Relaxed structures: TiCr2AlC2

Shear strain was applied to TiCr2AlC2 between [11-20] and [0001]. The strain is the decrease of the right angle between them, in hundredths of a radian. Only the atoms relaxed in the strained cells.

TiCr2AlC2 (P63/mmc), +1.12% shear strain between [11-20] and [0001], spin-polarized, relaxed in PBEsol:
{"group": "C2/c", "cell": {"a": 2.882, "b": 4.991, "c": 17.678, "beta": 90.64}, "sites": [["Al", "4e", 0, 0.0003, 0.75], ["C", "8f", 0.0024, 0.3333, 0.0749], ["Cr", "8f", 0.0046, 0.3333, 0.6318], ["Ti", "4a", 0, 0, 0]]}

TiCr2AlC2 (P63/mmc), +2.25% shear strain between [11-20] and [0001], spin-polarized, relaxed in PBEsol:
{"group": "C2/c", "cell": {"a": 2.882, "b": 4.991, "c": 17.679, "beta": 91.29}, "sites": [["Al", "4e", 0, 0.0011, 0.75], ["C", "8f", 0.0049, 0.3333, 0.0749], ["Cr", "8f", 0.0094, 0.3334, 0.6318], ["Ti", "4a", 0, 0, 0]]}

TiCr2AlC2 (P63/mmc), +3.38% shear strain between [11-20] and [0001], spin-polarized, relaxed in PBEsol:
{"group": "C2/c", "cell": {"a": 2.882, "b": 4.991, "c": 17.68, "beta": 91.94}, "sites": [["Al", "4e", 0, 0.0024, 0.75], ["C", "8f", 0.0075, 0.3332, 0.0749], ["Cr", "8f", 0.0145, 0.3334, 0.6316], ["Ti", "4a", 0, 0, 0]]}
